Relaxed structures from a DFT study of interstitial Ag at the coherent twin boundary on (111) in Ge (Fd-3m)

They can include metastable forms, forms that only their symmetry keeps from distorting, and reference structures, such as a clean host or a free molecule. Many lattices were held, and may come from another functional. Learned potentials proposed many of the starting structures, and made any amorphous part.

A periodic cell with the fault and a point defect at one site (1 Ag and 240 Ge atoms, charge +1), relaxed in r2SCAN:
241
Lattice="12.0491 -6.9566 0 0 13.9131 0 0 0 32.8123" pbc="T T T"
Ge 6.024 -3.478 2.433
Ge 10.04 -3.477 2.435
Ge 0.001 0 2.439
Ge 4.019 0 2.435
Ge 8.033 0 2.428
Ge 2.01 3.479 2.435
Ge 6.026 3.479 2.433
Ge 10.041 3.476 2.435
Ge 0.001 6.955 2.433
Ge 4.017 6.956 2.428
Ge 8.032 6.957 2.435
Ge 2.009 10.433 2.435
Ge 8.032 -4.636 3.248
Ge 2.012 -1.161 3.248
Ge 6.029 -1.158 3.246
Ge 10.04 -1.157 3.247
Ge 0.001 2.322 3.248
Ge 4.02 2.32 3.248
Ge 8.033 2.316 3.246
Ge 2.012 5.799 3.247
Ge 6.023 5.798 3.246
Ge 10.04 5.796 3.249
Ge 0.001 9.273 3.248
Ge 4.018 9.272 3.246
Ge 8.028 -4.635 5.703
Ge 2.012 -1.161 5.703
Ge 6.033 -1.157 5.7
Ge 10.035 -1.153 5.701
Ge 0.001 2.322 5.703
Ge 4.022 2.322 5.703
Ge 8.031 2.31 5.7
Ge 2.015 5.803 5.701
Ge 6.016 5.8 5.7
Ge 10.038 5.796 5.703
Ge 0 9.27 5.703
Ge 4.019 9.266 5.7
Ge 10.04 -5.795 6.509
Ge 4.028 -2.325 6.503
Ge 8.036 -2.318 6.531
Ge 2.011 1.161 6.509
Ge 6.024 1.158 6.531
Ge 10.041 1.162 6.531
Ge 0.001 4.65 6.504
Ge 4.015 4.638 6.531
Ge 8.023 4.632 6.503
Ge 2.01 8.119 6.531
Ge 6.027 8.114 6.531
Ge 0.001 11.593 6.509
Ge 10.003 -5.775 8.984
Ge 4.112 -2.373 8.975
Ge 8.041 -2.317 9.01
Ge 2.047 1.181 8.985
Ge 6.023 1.153 9.01
Ge 10.037 1.164 9.01
Ge 4.01 4.64 9.01
Ge 7.939 4.583 8.975
Ge 0.001 4.744 8.976
Ge 2.013 8.122 9.01
Ge 6.027 8.109 9.01
Ge 0.001 11.55 8.983
Ge 2.122 -1.225 9.8
Ge 0 2.445 9.802
Ge 9.926 5.732 9.799
Ge 8.012 -4.627 9.853
Ge 6.049 -1.154 9.852
Ge 10.024 -1.143 9.852
Ge 4.035 2.33 9.853
Ge 8.026 2.294 9.852
Ge 2.025 5.815 9.852
Ge 6 5.803 9.852
Ge -0.001 9.253 9.853
Ge 4.022 9.251 9.852
Ag 12.046 6.947 10.688
Ge 8.026 -4.632 12.306
Ge 2.05 -1.181 12.339
Ge 6.033 -1.161 12.308
Ge 10.041 -1.151 12.308
Ge 4.025 2.325 12.306
Ge 8.028 2.315 12.308
Ge 0.001 2.366 12.34
Ge 2.01 5.806 12.308
Ge 6.019 5.796 12.308
Ge 10.001 5.776 12.34
Ge 0.001 9.268 12.306
Ge 4.023 9.272 12.308
Ge 6.021 -3.476 13.132
Ge 10.019 -3.464 13.137
Ge 4.039 0.014 13.137
Ge 8.033 0.001 13.132
Ge 2.03 3.492 13.137
Ge 6.028 3.481 13.133
Ge 10.041 3.454 13.137
Ge 0 6.954 13.132
Ge 4.016 6.957 13.132
Ge 8.01 6.97 13.137
Ge 2.009 10.41 13.137
Ge 0.001 0.002 13.278
Ge 6.026 -3.478 15.59
Ge 10.039 -3.469 15.595
Ge 4.025 -0.001 15.595
Ge 8.033 0.001 15.59
Ge 2.011 3.487 15.594
Ge 6.024 3.479 15.59
Ge 10.036 3.473 15.595
Ge 0 6.958 15.59
Ge 4.017 6.957 15.59
Ge 8.025 6.956 15.595
Ge 2.014 10.429 15.594
Ge 0 0 15.717
Ge 10.015 -5.782 16.43
Ge 4.018 -2.32 16.411
Ge 8.028 -2.316 16.413
Ge 2.033 1.174 16.429
Ge 6.028 1.162 16.413
Ge 10.04 1.155 16.413
Ge 0 4.641 16.411
Ge 4.02 4.641 16.413
Ge 8.03 4.637 16.411
Ge 2.008 8.112 16.413
Ge 6.02 8.118 16.413
Ge 0 11.565 16.43
Ge 10.034 -5.793 18.884
Ge 4.017 -2.319 18.868
Ge 8.031 -2.317 18.87
Ge 2.015 1.164 18.884
Ge 6.026 1.16 18.87
Ge 10.041 1.158 18.87
Ge 0 4.639 18.868
Ge 4.018 4.639 18.87
Ge 8.032 4.638 18.868
Ge 2.008 8.114 18.87
Ge 6.023 8.117 18.87
Ge 0 11.587 18.884
Ge 8.025 -4.634 19.692
Ge 2.009 -1.161 19.686
Ge 6.023 -1.158 19.684
Ge 10.039 -1.161 19.684
Ge -0.001 2.321 19.686
Ge 4.022 2.323 19.691
Ge 8.033 2.319 19.685
Ge 2.008 5.796 19.685
Ge 6.024 5.798 19.685
Ge 10.038 5.796 19.686
Ge -0.001 9.268 19.691
Ge 4.014 9.275 19.684
Ge 8.03 -4.636 22.143
Ge 2.009 -1.16 22.14
Ge 6.024 -1.159 22.138
Ge 10.041 -1.16 22.138
Ge 0 2.32 22.14
Ge 4.019 2.32 22.143
Ge 8.034 2.319 22.138
Ge 2.009 5.797 22.139
Ge 6.025 5.798 22.139
Ge 10.04 5.797 22.14
Ge 0 9.273 22.143
Ge 4.016 9.276 22.138
Ge 6.022 -3.477 22.959
Ge 10.04 -3.478 22.958
Ge -0.001 0 22.955
Ge 4.016 0 22.958
Ge 8.032 0 22.956
Ge 2.008 3.478 22.958
Ge 6.026 3.479 22.959
Ge 10.04 3.477 22.958
Ge -0.001 6.953 22.959
Ge 4.016 6.956 22.956
Ge 8.032 6.957 22.958
Ge 2.007 10.434 22.958
Ge 6.023 -3.479 25.435
Ge 10.04 -3.479 25.434
Ge -0.001 -0.001 25.433
Ge 4.016 -0.001 25.434
Ge 8.032 -0.001 25.433
Ge 2.007 3.478 25.434
Ge 6.025 3.478 25.435
Ge 10.04 3.478 25.434
Ge -0.001 6.955 25.435
Ge 4.016 6.956 25.433
Ge 8.032 6.956 25.434
Ge 2.008 10.434 25.434
Ge 8.033 -4.638 26.251
Ge 2.008 -1.16 26.252
Ge 6.025 -1.159 26.252
Ge 10.041 -1.16 26.252
Ge 0 2.318 26.252
Ge 4.017 2.319 26.251
Ge 8.033 2.318 26.252
Ge 2.009 5.797 26.252
Ge 6.025 5.797 26.252
Ge 10.042 5.797 26.252
Ge 0 9.275 26.251
Ge 4.016 9.275 26.252
Ge 6.024 -1.16 28.706
Ge 10.04 -1.161 28.706
Ge -0.001 2.317 28.706
Ge 4.015 2.317 28.705
Ge 8.032 2.318 28.706
Ge 2.008 5.796 28.706
Ge 6.024 5.796 28.706
Ge 10.041 5.796 28.706
Ge -0.001 9.275 28.705
Ge 4.016 9.274 28.706
Ge 8.033 9.274 28.705
Ge 2.007 12.753 28.706
Ge 10.041 -5.798 29.52
Ge 4.016 -2.319 29.519
Ge 8.033 -2.32 29.518
Ge 2.008 1.159 29.52
Ge 6.024 1.159 29.518
Ge 10.042 1.159 29.518
Ge 0 4.637 29.519
Ge 4.017 4.636 29.518
Ge 8.033 4.637 29.519
Ge 2.008 8.116 29.518
Ge 6.025 8.116 29.518
Ge 0 11.594 29.52
Ge 10.041 -5.798 31.977
Ge 4.016 -2.319 31.975
Ge 8.033 -2.32 31.974
Ge 2.008 1.159 31.977
Ge 6.024 1.159 31.974
Ge 10.042 1.159 31.974
Ge 0 4.636 31.975
Ge 4.016 4.636 31.974
Ge 8.033 4.637 31.975
Ge 2.008 8.115 31.974
Ge 6.025 8.116 31.974
Ge 0 11.593 31.977
Ge 6.025 -3.478 32.789
Ge 10.042 -3.479 32.791
Ge 0.001 0 32.793
Ge 4.017 0 32.79
Ge 8.034 0 32.785
Ge 2.009 3.478 32.79
Ge 6.026 3.478 32.789
Ge 10.042 3.478 32.791
Ge 0.001 6.956 32.789
Ge 4.017 6.956 32.785
Ge 8.033 6.956 32.791
Ge 2.009 10.434 32.791

A periodic cell with the fault and a point defect at one site (1 Ag and 240 Ge atoms, charge +1), relaxed in r2SCAN:
241
Lattice="12.0491 -6.9566 0 0 13.9131 0 0 0 32.8123" pbc="T T T"
Ge 6.018 -3.475 2.437
Ge 10.038 -3.474 2.437
Ge 0 0 2.434
Ge 4.022 -0.001 2.437
Ge 8.033 0 2.442
Ge 2.011 3.483 2.437
Ge 6.031 3.482 2.437
Ge 10.038 3.473 2.437
Ge 0 6.949 2.437
Ge 4.016 6.956 2.442
Ge 8.027 6.956 2.437
Ge 2.011 10.43 2.437
Ge 8.029 -4.635 3.244
Ge 2.01 -1.16 3.239
Ge 0.001 2.321 3.239
Ge 4.022 2.321 3.244
Ge 10.039 5.796 3.239
Ge 0 9.27 3.244
Ge 6.027 -1.159 3.262
Ge 10.04 -1.159 3.261
Ge 8.033 2.318 3.261
Ge 2.01 5.798 3.261
Ge 6.023 5.798 3.261
Ge 4.017 9.274 3.261
Ge 12.047 -4.613 5.694
Ge 2.028 -1.172 5.694
Ge 6.02 -1.155 5.717
Ge 10.038 -1.165 5.717
Ge 12.048 2.248 5.697
Ge 8.037 2.321 5.717
Ge 4.077 2.354 5.697
Ge 2.009 5.792 5.717
Ge 6.027 5.801 5.717
Ge 10.019 5.785 5.694
Ge 4.01 9.278 5.717
Ge 7.97 9.31 5.698
Ge 9.979 -5.76 6.507
Ge 2.07 1.197 6.506
Ge 0 11.522 6.507
Ge 4.024 -2.322 6.552
Ge 8.027 -2.303 6.552
Ge 10.029 1.147 6.552
Ge 6.041 1.156 6.553
Ge 0 4.648 6.552
Ge 8.025 4.634 6.552
Ge 4.021 4.654 6.552
Ge 2.019 8.104 6.552
Ge 6.007 8.113 6.552
Ag 0 13.911 7.787
Ge 4.022 -2.32 9.031
Ge 8.027 -2.301 9.03
Ge 10.029 1.149 9.03
Ge 6.041 1.158 9.031
Ge -0.001 4.649 9.031
Ge 8.024 4.636 9.03
Ge 4.021 4.655 9.03
Ge 2.019 8.105 9.03
Ge 6.007 8.115 9.03
Ge 9.979 -5.76 9.077
Ge 2.068 1.197 9.076
Ge -0.001 11.523 9.077
Ge 7.971 -4.601 9.885
Ge 12.048 -4.612 9.889
Ge 2.026 -1.169 9.889
Ge 6.019 -1.154 9.865
Ge 10.038 -1.163 9.865
Ge 12.048 2.249 9.886
Ge 8.037 2.322 9.865
Ge 4.076 2.355 9.885
Ge 2.008 5.793 9.865
Ge 6.026 5.803 9.865
Ge 10.018 5.786 9.89
Ge 4.009 9.279 9.865
Ge 8.027 -4.633 12.338
Ge 2.01 -1.158 12.344
Ge 6.026 -1.156 12.321
Ge 10.04 -1.157 12.321
Ge 0 2.323 12.344
Ge 4.021 2.324 12.338
Ge 8.033 2.32 12.321
Ge 2.01 5.8 12.321
Ge 6.023 5.8 12.321
Ge 10.039 5.799 12.344
Ge 0 9.271 12.339
Ge 4.016 9.276 12.321
Ge 6.017 -3.473 13.145
Ge 10.037 -3.472 13.146
Ge -0.001 0.002 13.149
Ge 4.021 0.001 13.146
Ge 8.032 0.002 13.14
Ge 2.01 3.485 13.146
Ge 6.03 3.484 13.145
Ge 10.038 3.476 13.145
Ge -0.001 6.95 13.145
Ge 4.016 6.958 13.14
Ge 8.026 6.958 13.146
Ge 2.01 10.432 13.145
Ge 6.023 -3.476 15.602
Ge 10.04 -3.476 15.602
Ge 0.001 0.001 15.605
Ge 4.019 0.002 15.603
Ge 8.033 0.001 15.597
Ge 2.01 3.48 15.603
Ge 6.027 3.481 15.602
Ge 10.042 3.477 15.602
Ge 0.001 6.955 15.602
Ge 4.017 6.958 15.597
Ge 8.032 6.959 15.603
Ge 2.009 10.434 15.602
Ge 10.04 -5.796 16.416
Ge 4.015 -2.318 16.417
Ge 8.031 -2.317 16.416
Ge 2.01 1.161 16.416
Ge 6.027 1.161 16.416
Ge 10.041 1.158 16.416
Ge 0 4.637 16.417
Ge 4.018 4.64 16.416
Ge 8.034 4.639 16.417
Ge 2.009 8.115 16.416
Ge 6.023 8.117 16.416
Ge 0 11.593 16.416
Ge 10.041 -5.797 18.873
Ge 4.017 -2.319 18.874
Ge 8.033 -2.319 18.872
Ge 2.01 1.16 18.873
Ge 6.027 1.16 18.873
Ge 10.042 1.158 18.872
Ge 0.001 4.637 18.874
Ge 4.018 4.638 18.872
Ge 8.034 4.638 18.873
Ge 2.009 8.115 18.872
Ge 6.025 8.116 18.872
Ge 0.001 11.594 18.873
Ge 8.032 -4.638 19.686
Ge 2.009 -1.16 19.687
Ge 6.025 -1.16 19.686
Ge 10.041 -1.16 19.687
Ge 0 2.318 19.686
Ge 4.018 2.319 19.686
Ge 8.034 2.318 19.686
Ge 2.009 5.796 19.686
Ge 6.025 5.797 19.686
Ge 10.042 5.797 19.686
Ge 0 9.274 19.686
Ge 4.016 9.275 19.686
Ge 8.034 -4.639 22.14
Ge 2.01 -1.16 22.14
Ge 6.026 -1.16 22.14
Ge 10.043 -1.161 22.141
Ge 0.002 2.318 22.14
Ge 4.019 2.318 22.14
Ge 8.035 2.318 22.14
Ge 2.01 5.796 22.14
Ge 6.027 5.797 22.14
Ge 10.043 5.796 22.14
Ge 0.002 9.274 22.14
Ge 4.018 9.275 22.14
Ge 6.026 -3.479 22.958
Ge 10.042 -3.48 22.958
Ge 0.001 -0.001 22.958
Ge 4.017 -0.001 22.958
Ge 8.034 -0.001 22.958
Ge 2.01 3.477 22.958
Ge 6.026 3.477 22.958
Ge 10.042 3.477 22.958
Ge 0.001 6.955 22.958
Ge 4.018 6.955 22.958
Ge 8.034 6.955 22.959
Ge 2.009 10.434 22.958
Ge 6.025 -3.48 25.435
Ge 10.041 -3.48 25.435
Ge 0.001 -0.002 25.435
Ge 4.017 -0.001 25.435
Ge 8.033 -0.001 25.435
Ge 2.009 3.476 25.435
Ge 6.025 3.477 25.435
Ge 10.042 3.477 25.435
Ge 0.001 6.955 25.435
Ge 4.017 6.955 25.435
Ge 8.034 6.955 25.435
Ge 2.009 10.433 25.435
Ge 8.034 -4.639 26.253
Ge 2.01 -1.161 26.253
Ge 6.026 -1.16 26.253
Ge 10.042 -1.161 26.253
Ge 0.001 2.318 26.253
Ge 4.018 2.318 26.253
Ge 8.035 2.318 26.253
Ge 2.01 5.796 26.253
Ge 6.026 5.796 26.253
Ge 10.043 5.796 26.253
Ge 0.002 9.274 26.254
Ge 4.018 9.274 26.253
Ge 6.024 -1.16 28.707
Ge 10.041 -1.162 28.707
Ge 0 2.317 28.707
Ge 4.017 2.318 28.707
Ge 8.034 2.317 28.707
Ge 2.009 5.795 28.707
Ge 6.025 5.796 28.707
Ge 10.041 5.796 28.707
Ge 0 9.273 28.708
Ge 4.016 9.274 28.707
Ge 8.032 9.274 28.708
Ge 2.008 12.752 28.707
Ge 10.041 -5.798 29.521
Ge 4.017 -2.32 29.52
Ge 8.033 -2.319 29.521
Ge 2.009 1.159 29.521
Ge 6.026 1.159 29.521
Ge 10.042 1.157 29.521
Ge 0.001 4.636 29.52
Ge 4.018 4.637 29.521
Ge 8.034 4.637 29.52
Ge 2.009 8.114 29.521
Ge 6.024 8.115 29.521
Ge 0.001 11.593 29.521
Ge 10.04 -5.798 31.978
Ge 4.014 -2.319 31.977
Ge 8.031 -2.319 31.978
Ge 2.009 1.159 31.978
Ge 6.026 1.159 31.978
Ge 10.04 1.156 31.978
Ge 0 4.635 31.977
Ge 4.018 4.638 31.978
Ge 8.034 4.637 31.977
Ge 2.008 8.113 31.978
Ge 6.023 8.115 31.978
Ge 0 11.592 31.978
Ge 6.023 -3.478 32.792
Ge 10.04 -3.478 32.792
Ge 0.001 0 32.79
Ge 4.019 0.001 32.792
Ge 8.033 -0.001 32.797
Ge 2.011 3.479 32.792
Ge 6.027 3.479 32.792
Ge 10.042 3.475 32.792
Ge 0 6.953 32.792
Ge 4.017 6.956 32.797
Ge 8.032 6.957 32.792
Ge 2.008 10.432 32.792

A periodic cell with the fault and a point defect at one site (1 Ag and 240 Ge atoms, charge +1), relaxed in r2SCAN:
241
Lattice="12.0491 -6.9566 0 0 13.9131 0 0 0 32.8123" pbc="T T T"
Ge 6.025 -3.479 2.441
Ge 10.036 -3.474 2.435
Ge 0 -0.001 2.441
Ge 4.019 -0.001 2.441
Ge 8.035 0.001 2.441
Ge 2.01 3.48 2.441
Ge 6.033 3.482 2.436
Ge 10.043 3.477 2.441
Ge 0 6.957 2.441
Ge 4.019 6.957 2.441
Ge 8.033 6.958 2.441
Ge 2.009 10.428 2.436
Ge 12.045 -4.633 3.244
Ge 4.025 2.323 3.245
Ge 2.01 12.746 3.244
Ge 8.034 -4.636 3.257
Ge 6.029 -1.16 3.255
Ge 10.042 -1.158 3.257
Ge 8.036 2.32 3.258
Ge 2.011 5.8 3.255
Ge 6.028 5.799 3.258
Ge 10.041 5.797 3.255
Ge 0.002 9.275 3.258
Ge 4.019 9.275 3.257
Ge 8.031 -4.637 5.712
Ge 12.025 -4.623 5.698
Ge 6.03 -1.162 5.708
Ge 10.039 -1.157 5.713
Ge 4.042 2.333 5.698
Ge 8.037 2.319 5.713
Ge 2.009 5.802 5.708
Ge 6.028 5.799 5.713
Ge 10.037 5.795 5.708
Ge 0 9.272 5.713
Ge 4.018 9.272 5.712
Ge 2.009 12.725 5.698
Ge 2.009 1.16 6.412
Ge 4.027 -2.323 6.532
Ge 8.037 -2.32 6.536
Ge 6.034 1.154 6.533
Ge 10.043 1.16 6.538
Ge 0.003 4.648 6.532
Ge 4.017 4.648 6.533
Ge 8.033 4.637 6.537
Ge 12.042 4.634 6.533
Ge 2.01 8.119 6.536
Ge 6.026 8.116 6.538
Ge 10.035 8.111 6.532
Ge 2.009 1.16 8.876
Ge 4.038 -2.332 9.01
Ge 8.036 -2.32 9.015
Ge 6.047 1.149 9.011
Ge 10.042 1.16 9.017
Ge 8.032 4.637 9.015
Ge 12.03 4.625 9.01
Ge -0.001 4.663 9.01
Ge 4.019 4.662 9.011
Ge 2.009 8.119 9.015
Ge 6.025 8.116 9.017
Ge 10.02 8.106 9.01
Ge 12.009 -4.614 9.815
Ge 6.031 -1.163 9.843
Ge 10.035 -1.155 9.843
Ge 4.056 2.341 9.816
Ge 8.04 2.322 9.843
Ge 2.008 5.804 9.843
Ge 6.031 5.801 9.843
Ge 10.035 5.794 9.844
Ge -0.001 9.268 9.843
Ge 4.017 9.268 9.843
Ge 8.026 9.278 9.843
Ge 2.009 12.706 9.815
Ag 2.003 1.157 11.479
Ge 6.045 -1.17 12.297
Ge 10.034 -1.135 12.299
Ge 8.057 2.314 12.299
Ge 12.031 2.3 12.299
Ge 2.009 5.819 12.297
Ge 6.032 5.821 12.299
Ge 10.023 5.787 12.297
Ge 4.033 9.258 12.299
Ge 8.007 9.27 12.299
Ge 11.934 -4.569 12.354
Ge 4.128 2.383 12.353
Ge 2.01 12.622 12.354
Ge 8.03 0.007 13.137
Ge 12.045 -0.007 13.137
Ge 10.047 3.478 13.137
Ge 4.021 6.951 13.137
Ge 8.035 6.963 13.137
Ge 6.016 10.435 13.137
Ge 9.943 -3.423 13.173
Ge 4.055 -0.024 13.163
Ge 2.006 3.523 13.162
Ge 6.118 3.533 13.172
Ge 12.01 6.935 13.163
Ge 2.007 10.324 13.173
Ge 12.047 -6.956 15.617
Ge 10.031 -3.472 15.624
Ge 4.018 0 15.618
Ge 8.033 0.001 15.595
Ge 12.047 0.001 15.595
Ge 2.008 3.481 15.618
Ge 6.032 3.484 15.623
Ge 10.04 3.477 15.595
Ge 4.017 6.958 15.595
Ge 8.031 6.958 15.595
Ge 2.007 10.425 15.624
Ge 6.024 10.434 15.595
Ge 8.021 -2.313 16.426
Ge 12.046 -2.313 16.422
Ge 2.007 1.16 16.422
Ge 6.029 1.158 16.422
Ge 10.039 1.16 16.415
Ge 4.017 4.643 16.422
Ge 8.042 4.644 16.426
Ge 12.044 4.634 16.422
Ge 2.007 8.104 16.426
Ge 6.023 8.116 16.415
Ge 10.034 8.115 16.422
Ge 4.019 11.59 16.422
Ge 10.038 -5.796 18.879
Ge 8.027 -2.316 18.882
Ge 12.046 -2.317 18.879
Ge 2.007 1.16 18.879
Ge 6.026 1.161 18.879
Ge 10.04 1.16 18.873
Ge 4.017 4.639 18.879
Ge 8.036 4.64 18.881
Ge 12.048 4.636 18.879
Ge 2.007 8.112 18.882
Ge 6.024 8.116 18.873
Ge 4.015 11.592 18.879
Ge 12.046 -4.637 19.69
Ge 6.02 -1.158 19.695
Ge 10.037 -1.158 19.692
Ge 4.016 2.319 19.69
Ge 8.033 2.32 19.692
Ge 12.047 2.317 19.692
Ge 2.006 5.794 19.695
Ge 6.025 5.799 19.692
Ge 10.041 5.798 19.695
Ge 4.015 9.273 19.692
Ge 8.029 9.276 19.692
Ge 2.007 12.752 19.69
Ge 8.032 -4.637 22.145
Ge 2.008 -1.159 22.144
Ge 6.023 -1.158 22.148
Ge 10.04 -1.158 22.145
Ge -0.001 2.32 22.144
Ge 4.016 2.32 22.145
Ge 8.034 2.32 22.146
Ge 2.008 5.796 22.148
Ge 6.025 5.799 22.145
Ge 10.041 5.798 22.147
Ge 0 9.275 22.145
Ge 4.016 9.275 22.145
Ge 6.023 -3.478 22.964
Ge 10.039 -3.478 22.962
Ge 0 0.001 22.963
Ge 4.014 0.001 22.964
Ge 8.031 0.001 22.964
Ge 12.048 0 22.963
Ge 2.007 3.477 22.964
Ge 6.024 3.479 22.962
Ge 10.041 3.478 22.964
Ge 4.016 6.956 22.964
Ge 8.032 6.957 22.964
Ge 2.007 10.434 22.962
Ge 6.024 -3.478 25.44
Ge 10.04 -3.478 25.439
Ge 0 0 25.439
Ge 4.015 0 25.44
Ge 8.032 0 25.441
Ge 2.008 3.478 25.44
Ge 6.024 3.478 25.439
Ge 10.041 3.478 25.441
Ge 0 6.956 25.44
Ge 4.016 6.956 25.44
Ge 8.032 6.957 25.44
Ge 2.008 10.435 25.439
Ge 8.033 -4.637 26.258
Ge 2.008 -1.159 26.258
Ge 6.024 -1.158 26.257
Ge 10.041 -1.159 26.258
Ge 0 2.319 26.257
Ge 4.017 2.32 26.258
Ge 8.033 2.32 26.258
Ge 2.009 5.797 26.257
Ge 6.025 5.798 26.258
Ge 10.042 5.798 26.257
Ge 0.001 9.276 26.258
Ge 4.017 9.276 26.258
Ge 8.033 -4.638 28.711
Ge 2.008 -1.16 28.712
Ge 6.024 -1.159 28.711
Ge 10.041 -1.16 28.711
Ge 0 2.319 28.711
Ge 4.017 2.319 28.712
Ge 8.033 2.319 28.712
Ge 2.008 5.796 28.71
Ge 6.025 5.797 28.712
Ge 10.042 5.797 28.71
Ge 0 9.275 28.711
Ge 4.016 9.275 28.711
Ge 10.042 -5.797 29.525
Ge 4.017 -2.318 29.525
Ge 8.033 -2.318 29.524
Ge 2.009 1.16 29.525
Ge 6.025 1.16 29.526
Ge 10.042 1.16 29.525
Ge 0.001 4.638 29.525
Ge 4.017 4.638 29.525
Ge 8.035 4.639 29.524
Ge 2.009 8.115 29.524
Ge 6.025 8.116 29.525
Ge 0.001 11.595 29.525
Ge 10.041 -5.797 31.981
Ge 4.017 -2.319 31.982
Ge 8.032 -2.317 31.98
Ge 2.009 1.16 31.982
Ge 6.026 1.16 31.982
Ge 10.042 1.16 31.981
Ge 0.001 4.638 31.981
Ge 4.018 4.638 31.981
Ge 8.036 4.639 31.98
Ge 2.009 8.114 31.98
Ge 6.026 8.116 31.981
Ge 0.001 11.594 31.981
Ge 6.026 -3.478 32.796
Ge 10.04 -3.476 32.793
Ge 0.001 0 32.796
Ge 4.018 0 32.796
Ge 8.034 0.001 32.797
Ge 2.01 3.479 32.796
Ge 6.029 3.48 32.793
Ge 10.043 3.478 32.797
Ge 0.001 6.957 32.796
Ge 4.019 6.957 32.797
Ge 8.034 6.958 32.797
Ge 2.01 10.432 32.793
